Relaxed structures from a DFT study of these cases:
- solid In(C5H6ClO2)3 (C5H6ClO2 has SMILES CC(=O)C(Cl)=C(C)[O-]); molecular crystal, 2 formula units per primitive cell, hypothetical packing copied from the Fe analogue
- gaseous In(C5H6ClO2)3 (C5H6ClO2 has SMILES CC(=O)C(Cl)=C(C)[O-]); 2 formula units per primitive cell, hypothetical packing copied from the Fe analogue

They can include metastable forms, forms that only their symmetry keeps from distorting, and reference structures, such as a clean host or a free molecule. Many lattices were held, and may come from another functional.

The crystal (In(C5H6ClO2)3), relaxed in rev-vdW-DF2 with the lattice free:
{"group": "C2/c", "cell": {"a": 15.885, "b": 9.438, "c": 12.675, "beta": 99.42}, "sites": [["C", "4e", 0, 0.3449, 0.75], ["C", "8f", 0.0294, 0.4109, 0.8493], ["C", "8f", 0.0563, 0.3227, 0.9472], ["C", "8f", 0.1279, 0.1083, 0.4135], ["C", "8f", 0.144, 0.0325, 0.5192], ["C", "8f", 0.1919, 0.206, 0.2579], ["C", "8f", 0.1966, 0.1399, 0.3588], ["C", "8f", 0.2296, 0.2796, 0.7935], ["Cl", "4e", 0, 0.1585, 0.75], ["Cl", "8f", 0.2011, 0.4107, 0.5772], ["H", "8f", 0.003, 0.2569, 0.9651], ["H", "8f", 0.0783, 0.391, 0.0159], ["H", "8f", 0.0831, 0.0073, 0.5453], ["H", "8f", 0.1073, 0.2487, 0.9349], ["H", "8f", 0.1809, 0.2129, 0.7451], ["H", "8f", 0.1812, 0.065, 0.0146], ["H", "8f", 0.1828, 0.1005, 0.5793], ["H", "8f", 0.1995, 0.3837, 0.8008], ["H", "8f", 0.2482, 0.231, 0.8726], ["In", "4e", 0, 0.2841, 0.25], ["O", "8f", 0.0358, 0.4537, 0.3625], ["O", "8f", 0.0496, 0.14, 0.378], ["O", "8f", 0.1229, 0.256, 0.203]]}

A free molecule (15 C, 3 Cl, 18 H, 1 In and 6 O atoms), relaxed in rev-vdW-DF2:
43
pbc="F F F"
H -1.984 -1.716 4.529
H -1.516 -2.829 3.193
H -3.166 -2.119 3.284
H -1.965 3.807 1.903
H -2.322 3.221 3.568
H -3.512 2.975 2.289
H 2.94 3.549 -2.48
H 1.495 2.787 -3.239
H 3.124 2.039 -3.373
H 3.997 0.087 2.448
H 5.044 -0.038 0.992
H 4.804 1.537 1.748
H -3.843 -0.051 -2.109
H -3.898 -1.829 -2.381
H -3.227 -0.784 -3.633
H 2.017 -3.45 -1.803
H 1.198 -3.346 -3.402
H 0.526 -4.395 -2.153
Cl -3.448 0.653 3.984
Cl 4.816 1.97 -1.053
Cl -1.645 -3.154 -3.524
O -0.684 -1.067 1.773
O -0.88 1.767 1.219
O 0.915 1.509 -1.279
O 1.985 0.351 1.149
O -1.696 -0.12 -1.019
O 0.809 -1.58 -0.881
C -2.167 0.507 2.788
C 3.198 1.47 -0.578
C -1.067 -2.045 -2.286
C -1.612 -0.784 2.616
C -1.783 1.701 2.131
C 2.15 1.814 -1.465
C 3.087 0.8 0.664
C -1.958 -1.014 -1.904
C 0.235 -2.289 -1.786
C -2.094 -1.936 3.456
C -2.43 3.01 2.494
C 2.439 2.597 -2.717
C 4.304 0.583 1.521
C -3.316 -0.909 -2.543
C 1.048 -3.439 -2.316
In 0.081 0.156 0.174

A free molecule (15 C, 3 Cl, 18 H, 1 In and 6 O atoms), relaxed in rev-vdW-DF2:
43
pbc="F F F"
H -2.865 1.267 3.275
H -2.228 2.926 3.557
H -1.715 1.612 4.616
H 3.629 2.378 1.678
H 3.161 2.456 3.415
H 2.701 3.772 2.335
H 2.347 -2.983 -3.332
H 3.82 -2.479 -2.503
H 2.809 -1.245 -3.34
H 0.635 -3.746 2.571
H 0.684 -4.896 1.19
H 2.198 -4.344 1.906
H -2.392 3.613 -2.566
H -1.343 2.982 -3.836
H -0.606 3.753 -2.387
H -3.341 -2.405 -1.627
H -3.408 -1.657 -3.263
H -4.46 -1.044 -1.988
Cl 0.543 3.288 4.151
Cl 2.61 -4.479 -0.897
Cl -3.523 1.175 -3.529
O -1.127 0.694 1.709
O 1.649 1.173 1.023
O 1.493 -0.738 -1.385
O 0.561 -1.808 1.14
O -0.404 1.676 -1.183
O -1.58 -0.955 -0.851
C 0.407 2.156 2.812
C 1.848 -2.938 -0.525
C -2.305 0.782 -2.321
C -0.855 1.539 2.638
C 1.576 1.957 2.039
C 1.997 -1.915 -1.492
C 1.181 -2.853 0.72
C -1.358 1.795 -2.035
C -2.384 -0.51 -1.748
C -1.989 1.851 3.577
C 2.848 2.682 2.385
C 2.793 -2.165 -2.745
C 1.173 -4.029 1.66
C -1.424 3.119 -2.747
C -3.462 -1.467 -2.18
In 0.107 0.01 0.083
